Relaxed crystal structures

SrCu4O3 (I41/amd), relaxed in r2SCAN:
{"group": "I4_1/amd", "origin": 2, "cell": {"a": 3.643, "c": 31.925}, "sites": [["Sr", "4a", 0, 0.75, 0.125], ["Cu", "8e", 0, 0.25, 0.3038], ["Cu", "8e", 0, 0.25, 0.7771], ["O", "4b", 0, 0.25, 0.375], ["O", "8e", 0, 0.25, 0.2045]]}

SrCu4O3 (I-4), relaxed in r2SCAN:
{"group": "I-4", "cell": {"a": 4.016, "c": 14.993}, "sites": [["Sr", "2d", 0, 0.5, 0.75], ["Cu", "8g", 0.2552, 0.2847, 0.0698], ["O", "2a", 0, 0, 0], ["O", "4e", 0, 0, 0.3435]]}

SrCu4O3 (Pmmm), relaxed in r2SCAN:
{"group": "Pmmm", "cell": {"a": 3.84, "b": 3.452, "c": 23.049}, "sites": [["O", "1a", 0, 0, 0], ["Sr", "1f", 0.5, 0.5, 0], ["Cu", "2q", 0, 0, 0.0835], ["O", "2s", 0.5, 0, 0.0868], ["Cu", "2s", 0.5, 0, 0.1693], ["O", "2q", 0, 0, 0.1661], ["O", "2s", 0.5, 0, 0.2511], ["Sr", "2r", 0, 0.5, 0.2526], ["Cu", "2s", 0.5, 0, 0.342], ["O", "2q", 0, 0, 0.3386], ["Cu", "2q", 0, 0, 0.4213], ["Cu", "2t", 0.5, 0.5, 0.4256], ["Cu", "1d", 0.5, 0, 0.5], ["Cu", "1g", 0, 0.5, 0.5]]}

SrCu4O3 (Pmma), relaxed in r2SCAN:
{"group": "Pmma", "cell": {"a": 3.868, "b": 3.494, "c": 75.567}, "sites": [["Sr", "2f", 0.25, 0.5, 0.9616], ["Sr", "2f", 0.25, 0.5, 0.1152], ["Sr", "2f", 0.25, 0.5, 0.808], ["Sr", "2f", 0.25, 0.5, 0.2688], ["Sr", "2f", 0.25, 0.5, 0.6547], ["Cu", "2e", 0.25, 0, 0.013], ["Cu", "2e", 0.25, 0, 0.0638], ["Cu", "2e", 0.25, 0, 0.9102], ["Cu", "2e", 0.25, 0, 0.8594], ["Cu", "2e", 0.25, 0, 0.1666], ["Cu", "2e", 0.25, 0, 0.2173], ["Cu", "2e", 0.25, 0, 0.7566], ["Cu", "2e", 0.25, 0, 0.7059], ["Cu", "2e", 0.25, 0, 0.3202], ["Cu", "2e", 0.25, 0, 0.3725], ["Cu", "2e", 0.25, 0, 0.6035], ["Cu", "2f", 0.25, 0.5, 0.3977], ["Cu", "2e", 0.25, 0, 0.4199], ["Cu", "2f", 0.25, 0.5, 0.58], ["Cu", "2e", 0.25, 0, 0.5572], ["Cu", "2f", 0.25, 0.5, 0.4429], ["Cu", "2e", 0.25, 0, 0.4656], ["Cu", "2f", 0.25, 0.5, 0.5343], ["Cu", "2e", 0.25, 0, 0.5114], ["Cu", "2f", 0.25, 0.5, 0.4885], ["O", "2e", 0.25, 0, 0.0384], ["O", "2e", 0.25, 0, 0.9878], ["O", "2e", 0.25, 0, 0.9354], ["O", "2e", 0.25, 0, 0.8848], ["O", "2e", 0.25, 0, 0.089], ["O", "2e", 0.25, 0, 0.1414], ["O", "2e", 0.25, 0, 0.192], ["O", "2e", 0.25, 0, 0.8342], ["O", "2e", 0.25, 0, 0.7818], ["O", "2e", 0.25, 0, 0.7312], ["O", "2e", 0.25, 0, 0.2426], ["O", "2e", 0.25, 0, 0.295], ["O", "2e", 0.25, 0, 0.3453], ["O", "2e", 0.25, 0, 0.6808], ["O", "2e", 0.25, 0, 0.6286]]}

SrCu4O3 (C2/m), relaxed in r2SCAN:
{"group": "C2/m", "cell": {"a": 12.284, "b": 5.501, "c": 7.209, "beta": 87.1}, "sites": [["Sr", "4i", 0.2774, 0, 0.8172], ["Cu", "8j", 0.555, 0.2547, 0.6619], ["Cu", "2a", 0, 0, 0], ["Cu", "2b", 0, 0.5, 0], ["Cu", "4i", 0.1358, 0, 0.3284], ["O", "4i", 0.149, 0, 0.0769], ["O", "4i", 0.4727, 0, 0.7531], ["O", "4i", 0.8516, 0, 0.4203]]}

SrCu4O3 (Cm), relaxed in r2SCAN:
{"group": "Cm", "cell": {"a": 11.013, "b": 5.505, "c": 7.414, "beta": 100.77}, "sites": [["Sr", "2a", 0.322, 0, 0.9], ["Sr", "2a", 0.6668, 0, 0.0759], ["Cu", "4b", 0.5639, 0.2566, 0.676], ["Cu", "4b", 0.4117, 0.2499, 0.3391], ["Cu", "2a", -0.0002, 0, 0.0019], ["Cu", "2a", 0.1555, 0, 0.3551], ["Cu", "2a", 0.8353, 0, 0.6523], ["Cu", "2a", 0.6278, 0, 0.4442], ["O", "2a", 0.1644, 0, 0.1074], ["O", "2a", 0.8345, 0, 0.9], ["O", "2a", 0.5096, 0, 0.7939], ["O", "2a", 0.4852, 0, 0.2324], ["O", "2a", 0.8109, 0, 0.398], ["O", "2a", 0.1613, 0, 0.6064]]}

SrCu4O3 (C2/m), relaxed in r2SCAN:
{"group": "C2/m", "cell": {"a": 11.596, "b": 5.787, "c": 6.854, "beta": 89.65}, "sites": [["Sr", "4i", 0.341, 0, 0.9011], ["Cu", "8j", 0.3815, 0.2618, 0.3117], ["Cu", "2a", 0, 0, 0], ["Cu", "2d", 0.5, 0, 0.5], ["Cu", "4i", 0.1775, 0, 0.3487], ["O", "4i", 0.1518, 0, 0.0856], ["O", "4i", 0.4619, 0, 0.2331], ["O", "4i", 0.7888, 0, 0.3874]]}

SrCu4O3 (Cm), relaxed in r2SCAN:
{"group": "Cm", "cell": {"a": 11.122, "b": 5.531, "c": 36.546, "beta": 98.62}, "sites": [["Sr", "2a", 0.3333, 0, 0.9833], ["Sr", "2a", 0.6595, 0, 0.0135], ["Sr", "2a", 0.6376, 0, 0.1132], ["Sr", "2a", -0.036, 0, 0.1468], ["Sr", "2a", -0.0594, 0, 0.2456], ["Sr", "2a", 0.2667, 0, 0.2789], ["Sr", "2a", 0.2438, 0, 0.3779], ["Sr", "2a", 0.5701, 0, 0.4108], ["Sr", "2a", 0.5463, 0, 0.5086], ["Sr", "2a", -0.1222, 0, 0.5462], ["Cu", "4b", 0.8971, 0.2496, 0.0625], ["Cu", "4b", 0.1997, 0.2503, 0.1945], ["Cu", "4b", 0.5026, 0.2504, 0.3267], ["Cu", "4b", 0.8068, 0.2494, 0.4587], ["Cu", "4b", 0.126, 0.2519, 0.5925], ["Cu", "4b", 0.8066, 0.2518, 0.6583], ["Cu", "4b", 0.5106, 0.2514, 0.7234], ["Cu", "4b", 0.2218, 0.2479, 0.794], ["Cu", "4b", 0.9281, 0.2461, 0.8579], ["Cu", "4b", 0.5914, 0.2461, 0.9262], ["Cu", "2a", -0.0096, 0, -0.0059], ["Cu", "2a", 0.2958, 0, 0.127], ["Cu", "2a", 0.599, 0, 0.2592], ["Cu", "2a", -0.0973, 0, 0.3917], ["Cu", "2a", 0.207, 0, 0.5246], ["Cu", "2a", 1.0623, 0, 0.6549], ["Cu", "2a", 0.5591, 0, 0.6569], ["Cu", "2a", 0.4703, 0, 0.7905], ["Cu", "2a", -0.0259, 0, 0.7931], ["Cu", "2a", 0.6775, 0, 0.858], ["Cu", "2a", 0.1405, 0, 0.0612], ["Cu", "2a", 0.4458, 0, 0.1933], ["Cu", "2a", 0.7497, 0, 0.3255], ["Cu", "2a", 0.0533, 0, 0.4584], ["Cu", "2a", 0.3739, 0, 0.5908], ["Cu", "2a", 0.2604, 0, 0.7236], ["Cu", "2a", 0.7653, 0, 0.7263], ["Cu", "2a", 0.3719, 0, 0.9076], ["Cu", "2a", 0.1654, 0, 0.8648], ["Cu", "2a", 0.8401, 0, 0.9272], ["O", "2a", 0.1525, 0, 0.0116], ["O", "2a", 0.8083, 0, 0.0776], ["O", "2a", 0.4587, 0, 0.1437], ["O", "2a", 0.1122, 0, 0.2101], ["O", "2a", 0.7619, 0, 0.2759], ["O", "2a", 0.4151, 0, 0.3422], ["O", "2a", 0.0655, 0, 0.4087], ["O", "2a", 0.7181, 0, 0.4737], ["O", "2a", 0.3705, 0, 0.541], ["O", "2a", 0.0305, 0, 0.6046], ["O", "2a", 0.724, 0, 0.6759], ["O", "2a", 0.4262, 0, 0.7406], ["O", "2a", 0.1388, 0, 0.8132], ["O", "2a", 0.8421, 0, 0.8765], ["O", "2a", 0.5125, 0, 0.948], ["O", "2a", 0.4828, 0, 0.0459], ["O", "2a", 0.1318, 0, 0.1106], ["O", "2a", 0.7843, 0, 0.1773], ["O", "2a", 0.4351, 0, 0.2426], ["O", "2a", 0.0873, 0, 0.3095], ["O", "2a", 0.739, 0, 0.3748], ["O", "2a", 0.391, 0, 0.4415], ["O", "2a", 0.0432, 0, 0.5078], ["O", "2a", 0.6886, 0, 0.5688], ["O", "2a", 0.3925, 0, 0.6415], ["O", "2a", 0.0957, 0, 0.7065], ["O", "2a", 0.8071, 0, 0.7773], ["O", "2a", 0.5125, 0, 0.8411], ["O", "2a", 0.1943, 0, 0.9166], ["O", "2a", 0.8278, 0, 0.9767]]}

SrCu4O3 (P-1), relaxed in r2SCAN:
{"group": "P-1", "cell": {"a": 6.162, "b": 11.039, "c": 7.39, "alpha": 90.35, "beta": 99.71, "gamma": 63.66}, "sites": [["Sr", "2i", 0.6567, 0.8305, 0.9359], ["Sr", "2i", 0.6563, 0.3414, 0.8902], ["Cu", "1a", 0, 0, 0], ["Cu", "1c", 0, 0.5, 0], ["Cu", "2i", 0.3166, 0.9287, 0.3559], ["Cu", "2i", 0.32, 0.4146, 0.3495], ["Cu", "2i", 0.8426, 0.9197, 0.3306], ["Cu", "2i", 0.8552, 0.4117, 0.3308], ["Cu", "2i", 0.856, 0.6577, 0.3307], ["Cu", "2i", 0.8431, 0.1651, 0.3307], ["Cu", "2i", 0.2711, 0.1842, 0.4353], ["O", "2i", 0.3242, 0.925, 0.1086], ["O", "2i", 0.3328, 0.4155, 0.0997], ["O", "2i", 0.969, 0.7606, 0.2209], ["O", "2i", 0.9877, 0.2515, 0.2201], ["O", "2i", 0.6638, 0.5815, 0.3984], ["O", "2i", 0.6372, 0.095, 0.3889]]}

SrCu4O3 (Pbcn), relaxed in r2SCAN:
{"group": "Pbcn", "cell": {"a": 8.101, "b": 6.248, "c": 17.621}, "sites": [["Sr", "8d", 0.1235, 0.4408, 0.0834], ["Cu", "4a", 0, 0, 0], ["Cu", "4c", 0, 0.2301, 0.25], ["Cu", "8d", 0.0132, 0.0914, 0.666], ["Cu", "8d", 0.2077, 0.3729, 0.7599], ["Cu", "8d", 0.2494, 0.2042, 0.4153], ["O", "8d", 0.0859, 0.3561, 0.8471], ["O", "8d", 0.1099, 0.2548, 0.4947], ["O", "8d", 0.1594, 0.1413, 0.1733]]}
